Relaxed structures: amorphous Al59Sr22Si19 oxide

A learned potential made each cell by melting and quenching, and DFT then relaxed it at 0 K.

A cell of the glass, with its volume free (Al24O61Si8Sr9), relaxed in r2SCAN+rVV10:
102
Lattice="11.0323 0 0 0 11.0323 0 0 0 11.0323" pbc="T T T"
Si 3.739 0.799 0.14
O 10.628 6.628 0.062
O 4.092 7.977 0.112
O 4.667 4.588 0.205
Al 6.357 4.785 0.154
Sr 9.139 8.631 0.237
O 5.059 10.965 0.495
O 9.276 2.646 0.846
O 6.911 9.239 0.754
Al 7.069 10.972 0.898
O 2.152 6.436 1.087
Al 7.626 2.734 1.22
Al 10.484 0.252 1.408
O 3.491 1.724 1.464
Al 0.458 6.213 1.59
O 7.086 4.364 1.722
O 0.169 4.507 1.726
Sr 2.646 4.08 1.849
O 8.739 10.888 1.761
O 6.617 1.487 1.878
Sr 4.966 8.955 2.112
O 0.256 1.621 2.204
Al 10.313 3.087 2.217
Al 4.959 1.582 2.474
O 10.87 10.018 2.702
O 4.59 3.121 3.296
Al 7.762 4.677 3.341
O 0.484 6.899 3.284
O 9.004 3.428 3.407
O 8.045 6.369 3.427
Al 8.917 10.108 3.397
O 4.648 0.194 3.454
Sr 2.064 0.395 3.482
O 7.152 9.608 3.534
O 2.15 9.007 3.74
Al 0.363 8.695 3.79
O 9.514 8.45 3.997
O 1.175 4.277 4.51
O 6.647 4.208 4.627
O 4.988 8.431 4.575
Si 5.287 3.359 4.735
Al 1.333 6.009 4.703
Si 8.655 7.204 4.652
O 9.244 0.15 4.752
O 3.007 6.53 4.755
Al 3.238 8.262 4.874
Si 6.444 9.082 4.888
Al 4.948 0.303 5.204
O 0.853 1.429 5.33
O 5.72 1.897 5.304
Sr 8.216 2.274 5.536
O 7.485 8.004 5.556
Al 10.724 0.175 5.729
Al 0.732 3.142 5.736
O 9.42 6.324 5.718
O 0.255 9.478 5.664
O 3.385 10.772 5.693
O 4.2 4.004 5.781
O 6.244 10.314 5.928
O 0.79 6.718 6.27
O 10.259 3.228 6.606
O 2.802 8.47 6.65
Al 0.978 8.445 6.984
Si 3.529 3.328 7.099
O 3.675 1.764 7.236
O 1.922 3.683 7.152
O 9.955 0.51 7.285
Al 10.269 6.209 7.276
Sr 3.963 6.36 7.272
Sr 8.686 9.493 7.286
Al 3.006 10.158 7.276
Al 10.114 2.099 7.988
O 8.724 5.905 8.214
O 10.789 7.849 8.209
O 1.467 9.962 8.189
O 6.308 1.593 8.282
O 4.222 4.112 8.338
O 6.029 6.856 8.264
O 4.294 10.459 8.41
Al 4.689 1.096 8.456
O 0.212 5.363 8.643
O 8.588 2.574 8.675
Al 1.205 3.9 8.862
Si 7.499 6.709 8.903
O 0.179 2.58 9.183
O 7.993 8.26 9.176
O 2.419 6.606 9.409
Si 7.353 1.93 9.454
Al 0.581 6.933 9.568
Sr 5.677 9.001 9.73
O 4.162 1.891 9.982
Al 3.863 3.706 10.004
Al 1.194 10.118 9.995
Sr 9.539 4.428 10.228
O 2.199 3.899 10.276
O 7.569 0.619 10.365
O 7.341 5.961 10.399
O 6.928 3.133 10.561
O 1.4 8.427 10.554
O 10.759 10.571 10.848
O 2.471 10.994 10.771
Si 2.674 7.355 10.864

A cell of the glass, with its volume free (Al24O61Si8Sr9), relaxed in r2SCAN+rVV10:
102
Lattice="11.1677 0 0 0 11.1677 0 0 0 11.1677" pbc="T T T"
Si 0.529 8.472 0.068
O 4.184 6 0.161
O 5.5 3.211 0.644
O 0.075 7.163 0.787
O 6.022 7.686 0.835
O 1.285 9.684 0.8
Al 2.986 9.952 0.916
O 9.711 0.752 0.97
Al 6.991 2.4 0.98
Al 9.682 10.122 1.13
Sr 9.716 5.511 1.237
O 7.977 9.752 1.225
Si 4.541 7.093 1.269
O 3.633 8.423 1.405
O 6.361 0.97 1.784
O 3.251 0.193 1.872
Al 7.138 8.344 2.007
O 8.246 3.054 2.158
O 0.29 1.987 2.357
O 2.976 3.751 2.493
O 8.146 7.055 2.547
Al 7.261 10.854 2.51
Al 9.701 1.817 2.592
O 10.363 9.49 2.553
O 4.43 6.471 2.764
Al 1.327 3.274 2.991
O 6.358 9.478 3.14
O 0.103 4.6 3.169
O 8.622 0.496 3.343
Sr 4.508 1.726 3.29
Al 4.22 4.805 3.293
O 5.785 4.035 3.383
Al 7.434 3.66 3.711
Sr 1.379 0.184 3.776
O 1.389 8.671 3.795
Si 10.947 8.827 3.906
Sr 4.023 8.929 3.901
Al 8.556 6.787 4.221
O 9.672 2.498 4.295
O 8.615 4.949 4.296
O 10.243 7.395 4.348
Sr 1.474 6.312 4.395
Al 10.212 4.143 4.521
O 1.632 2.588 4.588
O 3.596 11.077 4.846
O 7.127 2.323 4.899
O 3.496 5.036 4.874
Al 8.575 1.22 5.02
O 10.681 9.983 5.041
O 7.54 7.309 5.484
O 7.941 10.626 5.744
O 4.402 2.392 5.793
O 11.102 4.384 5.995
O 4.541 7.695 5.974
Al 1.06 2.998 6.174
Al 3.854 4.061 6.232
Al 4.07 0.695 6.281
Al 6.157 2.532 6.444
Al 9.676 10.37 6.381
O 9.599 1.002 6.515
Al 6.255 7.767 6.504
O 1.872 7.334 6.561
O 5.803 0.67 6.726
O 0.93 1.419 6.95
O 5.512 4.221 6.947
Si 3.378 7.372 7.1
Si 6.969 10.75 7.084
O 2.412 3.641 7.174
O 6.309 9.322 7.35
O 7.526 2.634 7.503
O 3.253 0.399 7.792
O 3.678 5.916 7.808
O 10.058 9.437 7.803
Al 8.858 1.627 8.041
Sr 8.041 4.869 8.025
O 6.304 6.807 7.957
Si 1.763 0.898 8.197
Sr 0.185 6.81 8.156
O 7.827 0.101 8.33
Al 5.284 5.411 8.254
O 3.558 8.52 8.264
O 9.85 3.128 8.447
Al 2.289 3.648 8.938
O 1.146 10.657 8.851
Al 2.483 9.47 9.237
Al 10.557 10.313 9.199
O 0.86 4.574 9.278
O 1.857 1.971 9.401
O 9.955 0.796 9.507
Si 10.529 4.031 9.593
Sr 5.678 8.593 9.646
O 6.183 4.927 9.657
O 3.767 3.751 9.769
O 9.677 5.398 9.776
O 1.283 8.248 9.786
O 3.577 10.181 10.417
O 7.994 2.124 10.723
O 10.307 9.429 10.746
Si 9.541 1.704 10.81
Al 4.953 4.51 10.796
Sr 3.799 1.541 10.967
O 10.448 3.078 10.963

A cell of the glass, with its volume free (Al24O59Si7Sr9), relaxed in r2SCAN+rVV10:
99
Lattice="11.0156 0 0 0 11.0156 0 0 0 11.0156" pbc="T T T"
O 4.655 0.777 0.084
Al 3.3 4.694 0.107
Al 3.243 1.81 0.28
Sr 8.748 10.869 0.299
Al 5.726 6.28 0.381
O 1.608 4.616 0.452
O 8.987 3.939 0.735
O 3.973 6.223 0.659
O 6.2 4.612 0.846
Al 0.955 6.163 0.845
O 1.819 1.213 0.962
O 3.874 3.25 1.049
Al 2.118 9.29 1.018
O 10.255 6.465 1.381
O 1.863 7.556 1.362
O 3.793 9.297 1.562
O 10.351 1.174 1.743
O 5.806 7.31 1.912
Al 3.826 7.565 1.888
Al 9.265 5.088 2.03
Si 0.816 0.659 2.137
Al 5.148 3.873 2.129
O 0.964 10.043 2.12
O 7.45 10.991 2.344
Sr 5.013 0.231 2.496
O 7.851 5.874 2.625
O 5.848 2.642 3.135
Si 6.97 7.102 3.106
O 7.884 8.476 3.104
O 10.041 4.145 3.245
O 4.345 4.871 3.27
O 1.411 1.217 3.503
Sr 8.777 2.041 3.452
O 1.304 5.646 3.518
Sr 0.249 8.044 3.524
O 3.369 7.41 3.556
Si 7.642 10.018 3.613
Al 3.01 5.76 3.929
Al 10.968 4.988 4.448
O 6.239 10.158 4.46
O 8.917 10.509 4.466
O 6.348 6.966 4.595
Al 2.452 1.328 4.85
O 3.408 2.868 4.848
Al 5.258 3.084 4.785
O 3.784 0.17 4.905
O 10.005 6.341 5.017
Sr 4.47 8.613 5.21
O 0.176 9.308 5.616
Al 5.402 0.198 5.719
O 6.075 1.758 5.675
O 9.597 2.725 5.651
O 6.03 4.322 5.75
O 3.024 5.583 5.719
O 0.808 4.074 5.821
Al 9.555 9.888 5.994
O 1.211 1.616 6.09
Al 2.606 3.906 6.051
Al 6.194 5.996 6.082
Si 0.011 2.701 6.361
Al 9.264 6.783 6.543
O 8.727 8.457 6.575
O 2.685 8.357 6.813
O 4.983 6.89 6.994
Al 1.167 9.159 7.007
Al 3.241 6.694 7.131
O 5.279 10.191 7.093
O 9.469 0.114 7.197
Sr 7.634 2.882 7.169
O 7.651 6.098 7.178
O 3.434 3.252 7.382
O 10.416 6.075 7.682
O 10.811 2.52 7.989
O 1.187 10.627 7.99
Al 10.808 0.734 8.091
O 2.059 6.132 8.281
Sr 6.931 8.854 8.251
O 0.431 8.332 8.431
Si 0.573 6.678 8.579
Sr 3.54 10.634 8.73
O 5.3 2.026 8.904
Si 3.932 3.024 8.852
Al 7.498 5.942 9.002
O 7.578 4.234 9.293
O 2.794 2.125 9.638
O 4.138 4.399 9.634
O 8.618 7.047 9.727
Al 0.412 9.768 9.71
O 6.673 10.781 9.725
O 10.613 0.395 9.801
O 6.127 6.737 9.799
Si 5.972 1.128 10.16
O 0.302 6.494 10.184
O 2.021 9.696 10.374
Sr 0.053 2.745 10.734
Al 9.865 7.351 10.812
Al 7.463 3.717 10.947
O 10.275 9.015 10.875
O 7.064 2.012 10.969

A cell of the glass, with its volume free (Al24O61Si8Sr9), relaxed in r2SCAN+rVV10:
102
Lattice="11.1505 0 0 0 11.1505 0 0 0 11.1505" pbc="T T T"
O 2.949 0.456 0.022
Al 7.821 2.696 0.125
Si 6.779 7.4 0.348
Al 1.605 1.475 0.478
Al 9.848 0.248 0.616
O 9.02 3.928 0.609
O 2.12 5.084 0.682
O 8.126 6.538 0.739
O 11.027 8.807 0.716
O 8.463 1.307 0.965
O 5.763 10.406 0.953
O 6.447 3.31 1.054
O 0.343 0.53 1.219
Sr 2.165 9.721 1.604
O 6.695 8.052 1.87
O 1.977 2.548 1.963
O 9.284 10.526 2.094
Al 1.627 4.419 2.228
Al 9.54 3.884 2.322
Al 5.472 9.279 2.267
Al 10.256 9.1 2.37
O 3.924 8.573 2.535
O 4.366 2.924 2.631
O 11.117 4.53 2.554
Al 6.084 2.869 2.716
Al 7.966 6.96 2.673
Al 8.453 0.899 2.778
O 9.477 7.724 3.007
O 3.244 0.449 3.116
Si 3.124 2.103 3.11
O 9.487 2.327 3.117
O 6.801 1.363 3.215
O 8.558 5.145 3.197
O 0.288 9.628 3.611
Sr 0.275 0.995 3.748
O 2.397 5.062 3.683
O 5.62 10.258 3.729
O 6.869 6.846 4.101
O 6.316 3.875 4.222
Si 4.234 10.935 4.316
O 2.399 2.435 4.52
Al 7.35 5.276 4.49
Sr 10.63 6.069 4.48
O 8.555 0.168 4.569
Sr 3.514 7.385 4.577
Al 6.663 0.371 4.794
O 4.905 0.992 5.147
Al 2.182 4.076 5.119
O 3.371 9.919 5.167
O 1.103 7.539 5.327
Al 0.241 9.067 5.339
O 0.478 4.115 5.608
O 10.52 1.662 5.91
Al 6.572 3.393 5.919
Al 8.873 1.125 6.036
O 7.301 1.858 6.017
O 7.652 4.809 6.21
O 9.777 8.986 6.223
O 6.642 10.384 6.207
O 3.033 4.713 6.516
O 1.073 10.075 6.497
Si 11.007 3.04 6.652
Al 8.139 9.719 6.746
Al 2.772 9.766 6.828
O 5.246 3.353 6.98
O 9.967 6.291 7.061
O 3.411 8.191 7.215
O 8.802 0.151 7.546
O 9.717 3.524 7.452
O 1.058 2.538 7.593
Al 8.861 5.03 7.619
Sr 1.587 6.714 7.607
Sr 5.28 0.935 7.65
Si 4.091 4.23 7.695
Al 9.572 7.86 7.705
O 7.904 8.359 7.818
O 3.09 10.992 8.098
Sr 0.259 0.224 8.341
O 4.581 5.478 8.535
Sr 5.532 7.639 8.473
O 3.473 3.154 8.796
Al 1.728 3.214 9.04
O 10.677 8.277 9.039
O 8.387 5.443 9.235
Al 8.251 0.621 9.255
O 1.411 4.922 9.3
O 6.665 11.014 9.51
O 7.771 2.262 9.595
Al 3.072 10.517 9.794
O 4.545 9.565 9.935
O 1.472 9.758 10.004
O 9.666 11.134 10.073
O 1.019 2.287 10.269
O 1.568 7.279 10.398
Si 0.457 8.521 10.35
O 6.973 8.67 10.495
Si 5.99 10.003 10.575
Si 1.125 5.716 10.694
Al 9.075 5.431 10.82
Sr 4.6 4.473 10.913
O 10.734 5.841 11.024
O 5.559 6.564 10.972

A cell of the glass, with its volume free (Al24O61Si8Sr9), relaxed in r2SCAN+rVV10:
102
Lattice="11.0816 0 0 0 11.0816 0 0 0 11.0816" pbc="T T T"
Si 4.256 4.36 0.008
O 10.147 4.846 0.011
O 4.161 0.203 0.328
O 5.28 3.095 0.282
Al 5.383 1.344 0.841
Sr 1.248 5.209 1.114
Al 10.261 0.393 1.23
O 8.369 6.559 1.228
O 7.724 3.831 1.31
O 3.887 5.297 1.265
O 10.234 2.111 1.427
Al 9.018 4.958 1.384
O 2.354 9.016 1.454
O 9.098 10.646 2.152
O 0.74 11.033 2.155
O 5.667 1.107 2.525
O 10.208 4.508 2.586
Si 1.269 9.483 2.581
Sr 8.968 8.369 2.686
Si 10.229 2.873 2.858
O 0.283 8.272 2.869
Al 3.896 5.222 2.999
O 2.182 5.088 3.335
O 0.708 2.59 3.464
O 4.863 3.877 3.544
O 3.233 1.313 3.601
O 4.35 6.832 3.606
Sr 4.542 9.917 3.633
Al 1.579 0.821 3.654
Al 4.775 2.117 3.702
O 9.052 2.525 3.877
O 2.079 9.972 3.896
Sr 7.858 0.419 3.997
Sr 7.279 4.211 4.246
O 7.037 9.01 4.218
Al 1.351 4.014 4.407
O 8.738 6.577 4.681
O 5.951 1.797 4.992
Sr 1.234 7.433 5.063
O 0.179 4.954 5.228
Si 4.561 6.892 5.209
O 0.846 0.827 5.337
Al 7.473 7.719 5.311
O 2.475 3.289 5.6
O 6.11 6.553 5.556
O 4.088 8.388 5.715
Al 9.766 5.615 5.819
O 3.499 5.865 5.91
O 10.78 9.099 6.011
O 9.187 0.147 6.186
Al 10.863 10.804 6.21
Al 1.909 1.798 6.384
O 3.335 0.805 6.502
O 8.585 4.52 6.546
Al 3.658 4.254 6.604
Al 6.062 2.209 6.666
O 5.329 3.778 6.806
O 8.035 8.042 6.944
O 10.556 6.699 6.964
Al 9.744 8.211 7.148
O 7.705 2.201 7.23
Al 3.73 8.43 7.461
Al 8.527 0.706 7.669
O 5.715 0.8 7.687
O 1.991 8.216 7.674
Si 4.164 0.425 7.799
Al 9.014 3.29 7.777
O 1.229 2.267 7.93
Sr 6.704 5.788 7.857
O 0.567 10.896 7.886
O 2.92 4.17 8.156
O 4.663 7.209 8.218
O 4.122 9.957 8.236
O 9.744 1.757 8.443
Sr 1.234 5.891 8.417
O 10.314 4.335 8.543
Al 1.038 9.351 8.565
O 10.387 8.851 8.818
O 8.319 10.498 8.85
Al 0.215 1.2 9.016
O 3.544 1.282 9.069
Al 2.447 2.799 9.175
O 8.71 6.321 9.457
O 8.061 3.78 9.569
Si 9.356 4.868 9.71
Si 9.447 9.836 9.819
Al 4.938 7.04 9.928
Sr 6.118 10.112 9.923
O 5.054 5.297 10.046
O 1.961 9.792 10.082
O 6.503 7.695 10.22
O 1.424 1.506 10.294
Al 2.744 0.349 10.44
O 10.377 11.007 10.5
O 1.5 7.192 10.626
O 2.8 3.75 10.664
Al 8.07 7.305 10.77
O 3.986 8.206 10.764
O 6.865 1.25 10.946
O 8.783 8.9 10.924
Al 7.17 2.987 10.994
Si 2.43 8.432 11.021

A cell of the glass, with its volume free (Al24O59Si7Sr9), relaxed in r2SCAN+rVV10:
99
Lattice="10.9101 0 0 0 10.9101 0 0 0 10.9101" pbc="T T T"
O 7.292 8.659 0.053
Al 9.027 8.993 0.173
Si 4.577 6.51 0.341
O 3.426 2.353 0.402
O 0.641 0.395 0.681
O 6.071 3.244 0.783
O 3.61 5.502 1.126
O 9.413 4.678 1.25
O 5.218 10.002 1.169
Si 6.262 8.752 1.312
O 5.316 7.452 1.442
Al 4.657 2.715 1.623
Sr 0.426 6.657 1.619
O 1.754 8.697 1.806
Sr 1.485 2.466 1.876
O 9.585 9.273 1.869
Al 10.49 10.793 2.003
O 2.904 0.1 2.465
O 9.611 1.283 2.587
O 5.447 1.468 2.561
Al 4.645 10.846 2.588
Al 8.577 5.112 2.736
O 7.132 8.973 2.666
Al 3.285 5.147 2.825
O 6.838 5.347 2.849
O 3.655 3.416 2.887
Si 2.043 9.706 3.005
O 9.265 6.706 3.103
Al 8.695 8.331 3.215
O 1.672 5.534 3.257
O 0.592 10.415 3.482
Sr 7.435 0.366 3.867
Al 9.884 2.276 4.009
O 8.8 3.725 4.016
O 4.344 5.95 3.97
Si 5.963 5.849 4.109
O 0.683 2.684 4.237
O 2.82 9.05 4.253
O 5.039 10.526 4.26
O 9.102 9.317 4.641
Sr 4.549 2.114 4.837
O 6.55 7.197 4.776
Al 10.684 10.249 5.13
O 9.688 1.019 5.253
O 6.144 4.67 5.268
Sr 2.013 6.843 5.297
Al 4.002 9.698 5.394
Al 7.722 3.883 5.503
O 6.943 2.304 5.686
Si 1.224 2.541 5.781
O 0.685 8.83 5.752
O 2.676 3.152 6.021
O 7.183 10.592 6.145
O 1.135 0.897 6.189
Al 8.432 9.436 6.341
Al 6.144 7.638 6.406
O 4.511 8.354 6.382
O 3.594 0.056 6.584
O 8.63 4.683 6.738
O 10.846 2.967 6.773
Al 7.215 1.182 7.002
O 9.936 10.2 6.992
O 7.652 8.139 7.101
Al 10.165 1.195 7.158
Sr 4.558 4.598 7.169
O 0.792 5.38 7.362
Al 10.174 4.488 7.473
Al 0.278 8.937 7.453
O 3.004 6.484 7.745
Al 1.941 0.36 7.754
O 5.625 6.659 7.813
O 8.631 1.56 7.924
Al 4.553 0.087 8.094
O 10.264 7.65 8.079
O 5.959 1.056 8.201
Al 4.239 7.756 8.314
O 1.634 9.612 8.326
Si 1.934 5.519 8.538
O 0.422 1.019 8.6
O 3.214 1.131 8.833
O 4.524 9.45 8.825
O 2.561 4.069 8.92
Sr 7.707 6.697 8.992
O 9.894 5.02 9.22
O 5.076 3.462 9.279
Al 10.615 6.677 9.422
Al 3.472 2.727 9.619
O 7.627 3.985 9.825
O 1.322 6.254 9.863
Sr 7.478 1.278 10.126
O 3.899 7.377 10.091
Al 10.568 0.854 10.173
O 9.299 10.531 10.322
Si 6.116 4.107 10.353
O 5.828 5.691 10.536
O 9.807 2.371 10.554
Al 9.25 3.993 10.565
O 9.751 7.465 10.695
Sr 2.817 9.677 10.671
